Computed properties of CsAuHgTeSe (Aem2)

This crystal was derived from CsAuHgS2 (Cmme; itself a constructed crystal) by replacing S by Te, then making a 1 + 1 superlattice of Te and Se (010) planes (on the ordered crystal's own axes).

How was it computed?
HSE06: hybrid DFT (VASP), gave the structure
r2SCAN: meta-GGA DFT (VASP), relaxed for itself
PET-OMat-S: machine-learned potential, relaxed for itself

Computing times, on virtual CPUs of a shared Intel Xeon server
Method | k-points | One run
HSE06 (VASP) | 2×2×2 | 4 min on 6 CPUs
r2SCAN (VASP) | 4×4×4 | 4.6 min on 2 CPUs
MS2 (VASP) | 4×4×4 | 6 min on 2 CPUs
PBE0 (VASP) | 2×2×2 | 2.8 min on 8 CPUs
PET-OMat-S | n/a | under 1 s on 1 CPU
One run is the wall time to compute the 10-atom cell from scratch, at fixed geometry with those k-points, plus any analysis of its bands, orbitals and charges, which differs between methods. Semilocal runs correct the energies, forces and stresses of HSE06 (VASP) for a coarse k-mesh, and a single run's time leaves them out.

Spin-orbit coupling is left out of the properties listed below, though the crystal holds Hg and Te. The HSE06 k-mesh is coarse, which can put its gap about 0.1 eV off.

Where are the atoms?
The crystal is orthorhombic (Aem2). Its primitive cell in extended XYZ format, in Å:
10
Lattice="0 -7.1842 0 -6.9577 0 0 0 -3.5921 -7.2019" pbc="T T T"
Se -1.363 -3.592 -5.625
Se -5.594 -7.184 -5.625
Te -5.313 -7.184 -1.496
Te -1.645 -3.592 -1.496
Cs -5.138 -3.592 -3.779
Cs -1.82 -7.184 -3.779
Au -3.296 -3.592 -7.102
Au -3.662 -7.184 -7.102
Hg 0 -5.388 -0.003
Hg 0 -1.796 -0.003

What does the calculation predict?
Property | Method and value
Band gap (eV) | HSE06 gives 1.89, r2SCAN gives 1.31
Formation energy (eV/atom) | HSE06 gives −0.615, r2SCAN gives −0.616, PET-OMat-S gives −0.534
Volume per atom (Å³) | HSE06 gives 36.00, r2SCAN gives 35.06, PET-OMat-S gives 37.02
Harmonic-mean electron mass (m_e) | r2SCAN gives 0.493

In HSE06 the gap is indirect. PBE0 typically makes a semiconductor's gap 0.5 eV too wide. The hybrid PBE0 in the program VASP disagrees on the band gap, giving 2.55 eV.

What is known of its stability?
At 0 K, PET-OMat-S finds almost no stiffness against one strain.